Relaxed point defects in Sr11Pb4Ti10O35 (P1)

Each is one defect in a periodic cell, named by the atoms that it adds and removes. Nearby atoms may have rearranged, and its site needn't be the most stable one. Unless it was free, the lattice is the bulk crystal's, which may come from another functional.

O in place of one Ti atom (O71Pb8Sr22Ti19, charge +5, atomic moments summing to 0.9 μB), loosely relaxed in r2SCAN:
120
Lattice="-4.2853 4.3916 -10.2156 4.4636 -4.3246 -10.2675 -8.7839 -8.7511 0.0998" pbc="T T T"
Sr -4.222 -4.326 -20.351
O -6.866 -7.817 -18.492
O -2.483 -3.433 -18.47
O -5.967 -5.164 -18.415
O -1.593 -0.847 -18.364
Ti -8.576 -8.681 -18.324
Sr -7.701 -6.005 -16.647
Sr -4.237 -4.274 -16.635
Sr -0.77 -2.611 -16.622
O -8.553 -8.489 -16.453
O -5.078 -6.963 -16.514
O -3.509 -1.911 -16.083
O -2.531 0.473 -14.497
O -6.053 -9.846 -14.152
O -4.808 -4.405 -14.155
Pb -6.858 -3.427 -14.167
O -6.447 -1.298 -14.206
Sr 0.192 -0.093 -14.164
O -2.459 -7.655 -14.12
O -7.709 -5.503 -14.105
Pb -1.684 -5.332 -14.102
Pb -10.184 -4.948 -14.053
O -1.03 -2.253 -14.111
Pb -5.115 -6.781 -13.99
Pb 2.232 -3.255 -13.98
Pb -3.113 -1.523 -14.043
O -9.513 -6.911 -12.752
O -4.322 -0.504 -12.528
O -2.843 -3.006 -12.375
O 1.034 -2.039 -12.39
O -7.132 -7.919 -12.28
Ti -2.479 -7.822 -12.194
O -3.309 -5.915 -12.182
O -0.272 -4.481 -12.157
O -5.702 -2.87 -12.17
Ti -0.733 -2.763 -12.201
O -1.385 -0.243 -12.168
O -3.691 2.669 -12.196
Ti -5.999 -9.472 -12.065
O -4.394 -8.517 -12.143
Ti -4.328 -4.278 -12.086
Ti -6.125 -0.976 -12.123
O -5.066 -11.178 -12.016
O -0.726 -7.122 -12.008
Ti -7.677 -6.037 -12.006
Ti -9.503 -2.616 -11.979
O -1.503 1.097 -11.959
O -5.975 -5.463 -11.865
O -8.642 -4.333 -11.876
O -7.989 -1.517 -11.942
O -0.914 -2.457 -10.38
O 1.108 -6.063 -10.282
O -4.202 -4.195 -10.25
Sr 1.899 -3.426 -10.257
O -5.923 -0.814 -10.254
O -6.176 -9.489 -10.216
O -2.587 -7.833 -10.172
O -8.049 -6.307 -10.21
Sr -3.397 -1.627 -10.184
Sr -5.078 1.732 -10.205
Sr -3.421 -10.452 -10.143
Sr -5.121 -6.975 -10.074
Sr -10.48 -5.267 -10.107
Sr -1.715 -5.244 -10.149
Sr -6.922 -3.469 -10.058
O -9.688 -2.544 -10.143
Sr 0.111 0 -10.051
O -2.693 0.885 -9.966
Ti 1.003 -6.073 -8.482
O -5.208 -11.312 -8.298
Ti -2.538 -7.829 -8.263
O -0.783 -6.928 -8.257
O -6.066 -5.219 -8.349
O -8.714 -4.374 -8.267
O 0.106 -4.354 -8.335
O -7.809 -1.756 -8.294
O 0.953 -1.701 -8.348
Ti -6.059 -9.588 -8.158
O -4.31 -8.709 -8.233
O -6.938 -7.83 -8.178
O -3.434 -6.08 -8.238
O -2.534 -3.48 -8.218
O -5.169 -2.586 -8.229
Ti -0.809 -2.6 -8.151
Ti -2.571 0.896 -8.24
Ti -7.813 -6.109 -8.102
Ti -4.292 -4.31 -8.135
Ti -9.544 -2.611 -8.138
Ti -6.039 -0.862 -8.132
O -1.683 -0.844 -8.104
O -3.424 2.652 -8.05
O -9.596 -7.003 -7.962
O -4.32 0.02 -8.028
Sr 1.86 -3.436 -6.588
Sr -5.14 -6.951 -6.438
Sr -1.608 -5.265 -6.396
Sr -10.409 -5.187 -6.356
Sr -6.946 -3.478 -6.386
O -6.051 -9.586 -6.26
Sr -8.675 -8.766 -6.313
O -4.383 -4.367 -6.266
O -0.692 -2.632 -6.336
Sr -3.399 -1.719 -6.319
O -6.166 -0.932 -6.264
O -2.575 -7.824 -6.191
O -7.704 -6.011 -6.244
O -2.791 0.803 -5.719
O -8.943 -8.407 -3.873
O -4.867 -7.197 -3.894
O -3.915 -1.904 -3.913
Pb -7.972 -6.115 -3.679
Sr -4.407 -4.472 -3.743
Pb -0.279 -2.919 -3.65
O -2.045 -0.509 -2.186
O -2.458 -3.437 -2.066
Ti -3.489 -1.856 -2.126
O -6.294 -5.291 -1.98
O -6.994 -7.951 -1.92
Ti -8.714 -8.744 -1.824
O -0.092 -0.079 -0.022

O in place of one Ti atom (O71Pb8Sr22Ti19, charge -1, atomic moments summing to 0.9 μB), loosely relaxed in r2SCAN:
120
Lattice="-4.2853 4.3916 -10.2156 4.4636 -4.3246 -10.2675 -8.7839 -8.7511 0.0998" pbc="T T T"
O -2.471 -3.434 -18.489
O -1.566 -0.814 -18.515
O -6.852 -7.836 -18.404
O -5.999 -5.185 -18.426
Ti -8.577 -8.716 -18.311
Sr -4.212 -4.314 -16.658
Sr -7.727 -6.064 -16.598
Sr -0.799 -2.586 -16.64
O -3.359 -1.657 -16.574
O -5.068 -6.948 -16.472
O -8.666 -8.505 -16.417
O -2.609 0.923 -14.538
O -2.515 -7.636 -14.157
O -6.192 -9.817 -14.101
O -7.962 -6.133 -14.07
Pb -1.603 -5.298 -14.091
O -4.52 -4.464 -14.129
Pb -6.787 -3.445 -14.051
Pb 2.122 -3.373 -14.11
O -0.856 -2.347 -14.141
Pb -3.159 -1.371 -14.051
Sr -8.554 -8.757 -13.993
Pb -4.966 -6.851 -14.039
Pb -10.427 -5.563 -13.975
O -9.553 -7.149 -12.41
O -1.587 -0.622 -12.344
O -3.412 2.803 -12.325
O -4.308 -8.703 -12.184
Ti -4.213 -4.26 -12.151
O -2.61 -3.299 -12.191
Ti -9.535 -2.684 -12.178
Ti -0.662 -2.639 -12.19
Ti -6.068 -0.897 -12.245
O -4.451 -0.029 -12.218
Ti -6.004 -9.567 -12.106
O -6.932 -7.851 -12.141
Ti -2.505 -7.831 -12.136
Ti -7.69 -6.099 -12.122
O -3.47 -6.035 -12.085
O 0.055 -4.306 -12.119
O -5.291 -2.645 -12.113
O 0.947 -1.672 -12.065
O -0.845 -6.905 -12.049
O -6.11 -5.217 -11.987
O -8.84 -4.436 -12.045
O -7.892 -1.773 -12.004
O -5.265 -11.307 -11.927
O -1.614 0.702 -11.756
Sr 1.875 -3.5 -10.253
O -0.938 -2.493 -10.287
Sr -3.412 -1.568 -10.28
Sr -5.189 1.738 -10.273
Sr -3.413 -10.45 -10.17
O -6.019 -9.441 -10.154
O -2.636 -7.847 -10.182
Sr -5.131 -6.94 -10.182
O -7.992 -6.235 -10.189
O 0.992 -6.071 -10.25
Sr -10.486 -5.339 -10.17
Sr -1.668 -5.198 -10.216
O -4.273 -4.275 -10.192
Sr -6.916 -3.448 -10.178
Sr -8.664 -0.011 -10.181
O -4.241 4.263 -10.195
Sr -8.562 -8.779 -10.059
O -9.653 -2.596 -10.132
O -6.021 -0.846 -10.138
O -2.879 1.042 -9.903
O 0.045 -4.327 -8.379
O 0.967 -1.717 -8.392
O -5.167 -11.312 -8.31
O -0.805 -6.961 -8.316
Ti 0.956 -6.095 -8.31
O -6.073 -5.247 -8.323
Ti -0.819 -2.582 -8.259
Ti -6.026 -9.595 -8.191
O -6.968 -7.845 -8.166
Ti -2.546 -7.828 -8.21
Ti -7.813 -6.112 -8.18
O -3.425 -6.071 -8.238
O -8.681 -4.357 -8.23
Ti -4.297 -4.332 -8.203
O -2.573 -3.454 -8.202
Ti -9.552 -2.616 -8.23
O -5.216 -2.617 -8.184
O -7.837 -1.727 -8.239
Ti -6.034 -0.863 -8.215
O -1.676 -0.822 -8.25
Ti -2.566 0.908 -8.183
O -4.311 -8.674 -8.147
O -9.603 -6.962 -8.07
O -4.335 -0.02 -7.993
O -3.431 2.666 -7.912
Sr 1.824 -3.455 -6.653
Sr -8.689 -8.76 -6.36
Sr -5.195 -6.955 -6.391
Sr -1.654 -5.213 -6.43
Sr -6.952 -3.46 -6.42
O -0.733 -2.57 -6.387
Sr -3.386 -1.748 -6.368
O -6.079 -9.632 -6.275
O -2.484 -7.769 -6.259
Sr -10.347 -5.199 -6.336
O -7.747 -6.049 -6.243
O -4.373 -4.376 -6.248
O -6.188 -0.889 -6.197
O -2.49 0.784 -6.06
O -8.941 -8.436 -3.869
O -5.362 -6.861 -3.871
O -2.012 -5.382 -3.933
O -3.786 -1.821 -3.891
Pb -7.783 -6.195 -3.73
Sr -4.409 -4.401 -3.729
Pb -0.423 -2.747 -3.662
Ti -3.465 -1.802 -1.999
O -1.799 -0.855 -1.967
O -6.124 -5.174 -1.877
O -2.757 -3.544 -1.903
Ti -8.746 -8.731 -1.792
O -7.121 -7.725 -1.835

O in place of one Ti atom (O71Pb8Sr22Ti19, charge -3, atomic moments summing to 0.9 μB), loosely relaxed in r2SCAN:
120
Lattice="-4.2853 4.3916 -10.2156 4.4636 -4.3246 -10.2675 -8.7839 -8.7511 0.0998" pbc="T T T"
O -1.546 -0.814 -18.455
O -6.865 -7.799 -18.418
O -5.975 -5.149 -18.403
O -2.443 -3.424 -18.429
Ti -8.605 -8.667 -18.28
Sr -7.704 -6.061 -16.572
Sr -4.205 -4.321 -16.625
Sr -0.645 -2.576 -16.638
O -5.056 -6.92 -16.525
O -3.29 -1.69 -16.471
O -8.65 -8.61 -16.39
O -6.897 -10.339 -14.789
O -6.025 -9.278 -14.361
O -2.307 -7.658 -14.156
O -0.98 -2.472 -14.165
O -2.495 1.019 -14.153
O -8.052 -6.093 -14.095
Pb -1.546 -5.294 -14.085
O -4.321 -4.152 -14.114
O -6.218 -0.967 -14.09
Pb -10.331 -5.316 -14.014
Pb -6.831 -3.378 -14.026
Pb -3.288 -1.802 -14.046
Sr -8.549 -8.754 -13.812
Pb -5.24 -6.998 -13.744
O -5.229 -11.468 -12.301
O -4.202 -8.6 -12.278
Ti -2.5 -7.81 -12.219
Ti -4.254 -4.3 -12.159
Ti -9.515 -2.59 -12.176
Ti -0.719 -2.603 -12.227
Ti -6.014 -0.85 -12.168
O -6.956 -7.687 -12.136
Ti -7.803 -6.085 -12.109
Ti 0.986 -6.111 -12.137
O -3.43 -6.038 -12.123
O -6.067 -5.185 -12.138
O 0.065 -4.349 -12.146
O 0.812 -1.721 -12.11
O -1.693 -0.808 -12.09
O -4.322 0.032 -12.132
Ti -2.491 0.885 -12.136
O -3.45 2.632 -12.11
O -9.591 -6.971 -11.955
O -0.761 -6.943 -11.999
O -8.734 -4.294 -11.954
O -2.618 -3.402 -12.039
O -5.233 -2.581 -11.999
O -7.842 -1.677 -11.972
Sr 1.916 -3.271 -10.371
Sr -5.203 -7.078 -10.255
O -4.328 -13.034 -10.152
Sr -3.481 -10.39 -10.202
Sr -8.524 -8.748 -10.216
O -2.616 -7.837 -10.154
O 0.994 -6.065 -10.174
Sr -1.667 -5.197 -10.211
Sr -6.915 -3.47 -10.182
O -0.805 -2.67 -10.179
Sr -3.393 -1.715 -10.206
O -2.627 0.93 -10.187
Sr -5.144 1.771 -10.171
O -7.774 -6.105 -10.132
Sr -10.398 -5.212 -10.138
O -4.329 -4.368 -10.143
O -9.672 -2.514 -10.125
O -6.035 -0.794 -10.136
Sr -8.672 0.005 -10.145
O -5.98 -9.551 -9.98
O -8.67 -4.317 -8.288
Ti -0.77 -2.595 -8.281
O 0.976 -1.715 -8.259
O -1.639 -0.859 -8.345
Ti -6.035 -9.581 -8.187
Ti -2.551 -7.815 -8.206
O -9.57 -6.975 -8.187
O -0.783 -6.942 -8.246
Ti -7.77 -6.094 -8.164
O -3.414 -6.074 -8.177
Ti 0.976 -6.066 -8.234
O -6.049 -5.222 -8.169
Ti -4.298 -4.352 -8.194
O 0.089 -4.345 -8.201
O -2.55 -3.469 -8.2
Ti -9.552 -2.57 -8.206
O -5.182 -2.6 -8.207
O -7.802 -1.703 -8.227
Ti -6.024 -0.84 -8.22
O -4.291 0.02 -8.215
Ti -2.502 0.878 -8.218
O -3.4 2.648 -8.158
O -5.174 -11.331 -8.146
O -4.284 -8.681 -8.064
O -6.936 -7.83 -8.105
Sr -10.322 -5.151 -6.519
Sr 1.84 -3.438 -6.458
Sr -8.686 -8.742 -6.37
Sr -1.667 -5.209 -6.4
Sr -6.954 -3.464 -6.375
Sr -3.409 -1.756 -6.417
Sr -5.202 -6.943 -6.342
O -7.857 -5.999 -6.256
O -0.774 -2.56 -6.276
O -2.492 0.65 -6.306
O -2.461 -7.771 -6.205
O -4.302 -4.345 -6.202
O -6.032 -0.874 -6.219
O -6.063 -9.618 -6.107
O -0.209 -0.194 -4.009
O -5.128 -6.907 -3.856
O -3.634 -1.782 -3.885
Pb -0.672 -2.569 -3.829
Sr -4.357 -4.369 -3.706
Pb -2.397 0.638 -3.724
Pb -8.204 -6.031 -3.473
O -7.08 -7.807 -1.87
O -6.155 -5.209 -1.9
O -2.669 -3.509 -1.87
O -1.776 -0.905 -1.855
Ti -8.716 -8.755 -1.766

O in place of one Ti atom (O71Pb8Sr22Ti19, charge -5, atomic moments summing to 0.9 μB), loosely relaxed in r2SCAN:
120
Lattice="-4.2853 4.3916 -10.2156 4.4636 -4.3246 -10.2675 -8.7839 -8.7511 0.0998" pbc="T T T"
O -2.438 -3.464 -18.645
O -1.55 -0.799 -18.487
O -6.838 -7.797 -18.375
O -5.948 -5.181 -18.376
Ti -3.326 -1.695 -18.418
Ti -8.583 -8.698 -18.341
Sr -0.703 -2.58 -16.66
Sr -7.734 -6.081 -16.589
Sr -4.178 -4.304 -16.613
O -3.14 -1.969 -16.6
O -8.525 -8.641 -16.415
O -5.036 -6.927 -16.422
O -1.871 0.861 -14.453
O -0.688 -2.492 -14.155
O -6.064 -9.751 -14.071
O -2.461 -7.732 -14.107
O -7.662 -6.182 -14.08
O -4.427 -4.527 -14.109
Pb 1.972 -3.364 -14.12
Pb -5.121 -6.853 -14.002
Pb -1.544 -5.184 -14.049
Pb -6.903 -3.44 -14.015
Sr -8.509 -8.735 -13.866
Pb -3.027 -0.961 -13.891
Pb -10.49 -5.761 -13.742
O -3.575 2.708 -12.42
O -4.448 -0.046 -12.319
Ti -2.53 -7.805 -12.171
Ti -7.737 -6.077 -12.154
Ti 0.956 -6.04 -12.155
Ti -4.258 -4.288 -12.195
Ti -9.541 -2.618 -12.175
Ti -0.75 -2.561 -12.197
Ti -6.117 -0.9 -12.222
O -4.305 -8.673 -12.086
O -0.025 -4.401 -12.14
O -2.586 -3.422 -12.136
O -5.293 -2.671 -12.124
O -1.576 -0.903 -12.064
Ti -6.009 -9.571 -12.022
O -6.943 -7.87 -12.043
O -0.798 -7.018 -12.015
O -9.426 -6.811 -11.98
O -3.377 -6.068 -12.013
O -5.967 -5.278 -11.959
O -8.57 -4.28 -12.021
O 0.997 -1.731 -12.039
O -5.158 -11.279 -11.871
O -7.909 -1.668 -11.846
Sr -3.368 -1.577 -10.338
Sr -0.029 0.122 -10.326
Sr -5.076 1.74 -10.33
Sr -3.395 -10.454 -10.157
Sr 0.054 -8.676 -10.194
Sr -5.148 -6.924 -10.163
O 0.926 -6.021 -10.21
Sr -10.444 -5.304 -10.19
Sr -1.673 -5.174 -10.192
Sr -6.892 -3.464 -10.18
Sr 1.827 -3.459 -10.224
O -0.803 -2.7 -10.191
O -5.909 -0.92 -10.155
O -4.182 4.256 -10.197
O -6.012 -9.459 -10.112
O -2.58 -7.872 -10.116
O -7.741 -6.098 -10.062
O -4.27 -4.266 -10.109
O -9.64 -2.64 -10.068
O -2.661 1.037 -10.071
O -1.68 -0.824 -8.41
O -5.166 -11.338 -8.281
O 0.976 -1.697 -8.35
Ti -6.031 -0.823 -8.25
Ti -2.544 0.917 -8.288
Ti -2.564 -7.822 -8.204
O -0.797 -6.953 -8.229
Ti -7.789 -6.08 -8.181
O -3.443 -6.095 -8.203
Ti -4.292 -4.298 -8.176
Ti -9.558 -2.607 -8.197
Ti -0.809 -2.555 -8.226
O -7.784 -1.74 -8.215
Ti -6.077 -9.571 -8.143
O -4.287 -8.714 -8.128
O -6.909 -7.818 -8.09
O -9.541 -6.963 -8.136
O -6.044 -5.2 -8.142
O -8.675 -4.354 -8.138
O 0.081 -4.34 -8.14
O -2.527 -3.475 -8.125
O -5.168 -2.596 -8.11
O -4.289 0.028 -8.127
O -3.392 2.664 -8.089
Sr 1.827 -3.43 -6.521
Sr -6.934 -3.454 -6.373
O -0.848 -2.224 -6.359
Sr -3.413 -1.674 -6.39
O -6.036 -9.663 -6.262
Sr -8.702 -8.667 -6.337
Sr -5.184 -6.936 -6.343
Sr -1.707 -5.256 -6.333
Sr -10.405 -5.222 -6.34
O -2.523 -7.803 -6.204
O -4.305 -4.359 -6.174
O -6.092 -0.797 -6.218
O -2.441 0.854 -6.188
O -7.795 -6.065 -6.137
O 0.005 -4.248 -5.041
O -3.752 -1.831 -3.878
O -8.925 -8.402 -3.832
O -5.181 -6.835 -3.832
O -2.224 -5.451 -3.84
Pb -0.907 -2.646 -3.77
Pb -7.936 -6.168 -3.727
Sr -4.448 -4.334 -3.673
O -2.658 -3.498 -1.853
Ti -8.754 -8.734 -1.838
O -7.013 -7.895 -1.811
O -6.177 -5.25 -1.804
O -1.825 -0.796 -1.847

O in place of one Pb atom (O71Pb7Sr22Ti20, charge +2), loosely relaxed in r2SCAN:
120
Lattice="-4.2853 4.3916 -10.2156 4.4636 -4.3246 -10.2675 -8.7839 -8.7511 0.0998" pbc="T T T"
Sr -4.264 -4.3 -20.339
O -2.444 -3.42 -18.589
O -1.582 -0.778 -18.585
O -6 -5.196 -18.51
Ti -3.307 -1.702 -18.416
Ti -8.599 -8.703 -18.278
O -6.821 -7.836 -18.305
Sr -7.759 -6.04 -16.619
O -1.914 -5.036 -16.596
Sr -4.274 -4.285 -16.587
Sr -0.727 -2.76 -16.566
O -5.002 -6.779 -16.484
O -3.268 -1.72 -16.538
O 0.093 0.079 -16.506
O -0.894 -2.333 -14.159
O -2.77 1.124 -14.18
O -6.267 -9.425 -14.084
O -7.76 -6.135 -14.122
O -4.561 -4.264 -14.1
Pb -5.145 -7.03 -13.977
Pb -6.814 -3.557 -13.95
Pb -3.316 -1.79 -13.993
Sr 0.095 0.021 -14.022
Pb -10.572 -5.241 -13.899
Ti -0.743 -2.688 -12.356
O -4.212 -9.032 -12.269
O -0.855 -6.821 -12.265
O 0.25 -4.258 -12.258
O -5.474 -11.478 -12.222
Ti -6.098 -9.684 -12.233
O -3.648 -6.186 -12.155
Ti -7.78 -6.107 -12.244
O -8.906 -4.385 -12.196
Ti -4.228 -4.366 -12.197
O -5.057 -2.411 -12.183
Ti -6.045 -0.794 -12.197
O -1.912 -0.837 -12.173
O -4.493 0.498 -12.236
Ti -2.44 -7.742 -12.142
O -9.517 -7.101 -12.126
Ti 0.997 -6.132 -12.075
O -6.21 -5.014 -12.09
O -2.548 -3.523 -12.124
Ti -9.485 -2.573 -12.081
O -7.735 -1.817 -12.112
O 0.809 -1.542 -12.146
Ti -2.522 0.936 -12.104
O -6.818 -7.727 -12.034
O -3.132 2.867 -12.017
Sr 0.122 0 -10.251
O -4.194 -12.928 -10.165
Sr -3.423 -10.424 -10.17
O -6.06 -9.582 -10.18
O -2.59 -7.761 -10.245
Sr -5.158 -6.972 -10.163
O 0.798 -6.014 -10.223
Sr -1.685 -5.206 -10.215
O -4.377 -4.321 -10.2
Sr -6.875 -3.464 -10.164
Sr 1.855 -3.451 -10.239
O -9.652 -2.733 -10.197
O -0.803 -2.625 -10.228
Sr -3.383 -1.791 -10.196
O -5.876 -0.835 -10.226
O -2.594 0.881 -10.207
O -7.859 -6.003 -10.133
Sr -5.139 1.763 -10.094
Sr -10.442 -5.209 -10.024
Ti -0.769 -2.615 -8.392
O -7.81 -1.724 -8.375
Ti -6.018 -0.864 -8.355
Ti -7.812 -6.078 -8.339
O -2.542 -3.463 -8.252
O 0.954 -1.729 -8.28
O -5.174 -11.316 -8.191
Ti -6.047 -9.596 -8.203
O -4.322 -8.677 -8.25
O -6.976 -7.801 -8.155
Ti -2.56 -7.823 -8.177
O -0.809 -6.965 -8.231
O -3.433 -6.078 -8.248
O 0.068 -4.329 -8.213
O -5.196 -2.587 -8.163
O -1.629 -0.858 -8.243
Ti -2.523 0.878 -8.167
O -3.43 2.635 -8.231
O -9.556 -6.947 -8.141
O -6.09 -5.232 -8.082
Ti -4.302 -4.365 -8.146
Ti -9.551 -2.615 -8.086
O -4.287 -0.011 -8.141
O -8.658 -4.365 -8.021
Sr 1.803 -3.433 -6.475
Sr -5.212 -6.985 -6.36
Sr -1.67 -5.189 -6.437
Sr -3.278 -1.799 -6.405
O -6.042 -9.57 -6.265
Sr -8.666 -8.756 -6.33
O -2.563 -7.857 -6.28
Sr -10.392 -5.317 -6.256
Sr -6.839 -3.253 -6.298
O -2.466 0.901 -6.297
O -4.225 -4.361 -6.25
O -0.757 -2.685 -6.1
O -8.041 -6.335 -5.628
O -5.372 -1.219 -5.38
O -5.424 -6.656 -3.888
O -1.777 -4.862 -3.923
O -7.008 -3.818 -3.887
Pb -0.766 -2.711 -3.905
O -0.225 -0.535 -3.917
O -2.877 -1.974 -3.837
Pb -2.538 0.536 -3.822
Sr -4.356 -4.252 -3.74
Pb -7.534 -5.922 -3.618
O -7.273 -7.55 -2.155
Ti -0.039 -0.058 -1.839
O -5.987 -5.142 -1.74
O -2.881 -3.595 -1.685
O -1.684 -1.011 -1.634

O in place of one Pb atom (O71Pb7Sr22Ti20, charge +4), relaxed in r2SCAN:
120
Lattice="-4.2853 4.3916 -10.2156 4.4636 -4.3246 -10.2675 -8.7839 -8.7511 0.0998" pbc="T T T"
O -2.457 -3.443 -18.456
Ti -3.3 -1.698 -18.457
O -1.58 -0.793 -18.51
O -6.827 -7.787 -18.368
Ti -8.573 -8.7 -18.277
O -5.979 -5.185 -18.336
Sr -4.243 -4.34 -16.6
Sr -0.736 -2.568 -16.623
Sr -7.673 -6.012 -16.543
O -3.308 -1.637 -16.534
O 0.156 -0.005 -16.502
O -6.978 -3.462 -15.996
O -5.175 -6.79 -15.865
O -4.459 -3.892 -14.156
O -5.973 -9.26 -14.08
O -2.747 -7.993 -14.146
O -8.392 -6.097 -14.143
Pb -10.36 -5.273 -14.112
O -1.003 -2.55 -14.127
Pb -3.333 -1.743 -14.067
O -6.155 -1.045 -14.132
O -2.418 1.323 -14.131
Pb -1.464 -5.15 -14.012
Sr -8.651 -8.678 -13.913
Pb -6.571 -3.208 -13.937
Pb -5.019 -7.307 -13.846
O -3.878 -6.188 -12.404
O -6.406 -4.772 -12.435
O -6.698 -7.512 -12.301
O -7.776 -2.108 -12.339
O -5.354 -11.424 -12.191
Ti -6.036 -9.766 -12.153
Ti -2.491 -7.952 -12.247
O -1.016 -6.822 -12.155
O -9.225 -4.551 -12.171
Ti -0.694 -2.579 -12.241
O 0.88 -1.474 -12.194
O -1.82 -0.866 -12.212
O -4.398 0.233 -12.175
Ti -7.878 -6.025 -12.096
Ti -4.258 -4.265 -12.117
O 0.135 -4.286 -12.139
O -2.533 -3.625 -12.085
Ti -5.968 -0.747 -12.088
Ti -2.428 0.922 -12.132
O -4.263 -8.856 -12.035
O -5.046 -2.475 -11.981
O -9.447 -7.218 -11.898
O -3.265 2.721 -11.926
O -4.381 -4.518 -10.267
O -6.064 -9.594 -10.17
Sr 0.136 -8.622 -10.2
O -2.596 -7.802 -10.188
Sr -5.209 -6.983 -10.166
O 0.936 -6.124 -10.25
O -7.766 -5.92 -10.23
Sr -1.59 -5.172 -10.21
Sr 1.824 -3.513 -10.24
Sr -6.847 -3.423 -10.159
O -0.796 -2.508 -10.242
Sr -3.356 -1.738 -10.172
O -6.195 -0.836 -10.207
Sr 0.109 -0.034 -10.158
O -2.555 0.809 -10.197
O -4.396 -12.986 -10.143
Sr -3.489 -10.46 -10.106
O -9.482 -2.611 -10.141
Sr -5.167 1.792 -10.138
Sr -10.418 -5.245 -10.029
Ti -2.553 -7.81 -8.377
O -6.94 -7.836 -8.255
O 0.066 -4.347 -8.33
O -2.557 -3.47 -8.296
Ti -9.54 -2.606 -8.341
O -5.173 -2.613 -8.306
O 1.005 -1.734 -8.278
O -4.301 0.022 -8.268
Ti -2.511 0.882 -8.322
O -3.421 2.669 -8.326
Ti -6.048 -9.618 -8.217
O -4.295 -8.694 -8.152
O -9.577 -6.97 -8.177
O -0.828 -6.992 -8.174
O -6.051 -5.215 -8.201
Ti -0.788 -2.618 -8.24
O -1.646 -0.826 -8.174
O -5.174 -11.302 -8.138
Ti -7.768 -6.08 -8.104
O -3.4 -6.114 -8.129
O -8.719 -4.321 -8.051
Ti -4.303 -4.327 -8.12
O -7.844 -1.747 -8.069
Ti -6.015 -0.846 -8.136
Sr 1.827 -3.461 -6.483
Sr -8.593 -8.769 -6.377
Sr -5.153 -7.008 -6.386
Sr -1.636 -5.214 -6.43
Sr -6.95 -3.465 -6.364
O -7.721 -6.12 -6.251
Sr -10.463 -5.376 -6.263
O -0.741 -2.655 -6.32
Sr -3.34 -1.615 -6.315
O -5.961 -0.891 -6.262
O -2.829 0.948 -6.308
O -4.308 -4.298 -6.244
O -6.069 -9.55 -6.128
O -1.693 1.017 -5.373
O -8.131 -9.013 -3.851
O -5.579 -7.177 -3.915
O -3.752 -1.892 -3.865
Pb -7.992 -6.35 -3.804
Sr -4.317 -4.384 -3.753
Pb -0.623 -2.457 -3.813
Ti -5.351 -7.086 -2.04
Ti -3.418 -1.705 -2.015
O -1.657 -1.053 -1.958
O -5.937 -5.184 -1.893
O -2.848 -3.611 -1.936
Ti -8.709 -8.781 -1.704
O -7.199 -7.608 -1.697
